Relaxed structures: InP0.5625Sb0.4375/In0.25Al0.75Sb on In0.125Al0.875Sb(001)

Each layer is strained to the substrate's lattice, and an alloy is one quasirandom cell.

A superlattice of the two layers (Al17In31P15Sb33), relaxed in r2SCAN:
96
Lattice="8.7823 0 0 0 8.7823 0 0 0 37.1651" pbc="T T T"
In 0.104 0.044 0.741
In 4.269 -0.001 0.802
In 8.747 4.347 0.892
In 4.431 4.386 0.982
P 2.162 0.028 2.27
P 2.167 4.367 2.279
Sb 6.605 0.013 2.36
P 6.623 4.356 2.413
In 2.099 6.583 3.639
In 2.177 2.207 3.737
In 6.737 6.457 3.884
In 6.592 2.3 3.97
P 0.075 2.214 5.257
P 4.304 2.223 5.252
P 0.11 6.566 5.27
Sb 4.335 6.576 5.327
In 0.129 0.009 6.656
In 0.147 4.38 6.685
In 4.239 0.181 6.814
In 4.221 4.226 6.847
P 2.132 0.054 8.29
Sb 6.627 0.066 8.296
P 2.13 4.338 8.303
Sb 6.624 4.333 8.312
In 2.17 6.575 9.623
In 2.062 2.21 9.789
In 6.572 6.6 9.927
In 6.776 2.189 10.099
P 0.124 2.222 11.499
Sb 4.327 2.196 11.474
Sb 0.083 6.574 11.49
Sb 4.275 6.567 11.483
In 0.178 0.155 13.005
In 0.06 4.248 13.098
In 4.355 4.371 13.218
In 4.184 8.78 13.17
P 6.627 4.321 14.509
Sb 6.627 0.028 14.554
P 2.171 4.345 14.62
P 2.121 0.045 14.692
In 6.739 6.41 15.99
In 2.065 6.552 15.993
In 2.19 2.234 16.134
In 6.584 2.33 16.144
P 8.771 2.326 17.538
P 8.778 6.446 17.535
P 4.4 2.234 17.588
Sb 4.413 6.566 17.561
In 8.74 0.003 18.808
Al 8.774 4.376 18.816
Al 4.439 0.175 18.871
Al 4.4 4.233 18.94
Sb 2.27 0.03 20.37
Sb 2.165 4.36 20.353
Sb 6.519 0.039 20.534
Sb 6.617 4.357 20.456
In 2.214 6.578 22.035
Al 6.573 6.569 21.99
In 2.171 2.203 22.103
Al 6.608 2.219 22.083
Sb 8.68 6.592 23.633
Sb 4.478 2.201 23.698
Sb 8.691 2.193 23.741
Sb 4.499 6.583 23.657
Al 4.431 4.408 25.196
Al 8.74 4.424 25.213
Al 4.435 8.766 25.204
Al 8.74 8.752 25.219
Sb 2.207 4.481 26.673
Sb 2.2 8.696 26.69
Sb 6.572 4.398 26.788
Sb 6.583 8.778 26.803
In 2.216 2.206 28.325
Al 6.571 2.203 28.319
Al 2.215 6.578 28.322
Al 6.573 6.582 28.324
Sb 8.771 6.515 29.825
Sb 8.683 2.27 29.906
Sb 4.409 6.596 29.891
Sb 4.495 2.187 29.979
Al 4.45 4.417 31.455
Al 8.715 4.414 31.466
Al 4.44 8.757 31.491
In 8.737 8.762 31.51
Sb 2.197 4.403 32.857
Sb 2.291 8.772 33.034
Sb 6.574 4.419 33.111
Sb 6.492 8.759 33.206
In 2.242 2.268 34.64
Al 6.552 2.218 34.678
In 2.208 6.514 34.676
Al 6.569 6.566 34.741
Sb 8.72 2.242 36.208
Sb 4.465 2.251 36.328
Sb 4.449 6.526 36.342
Sb 8.719 6.547 36.304
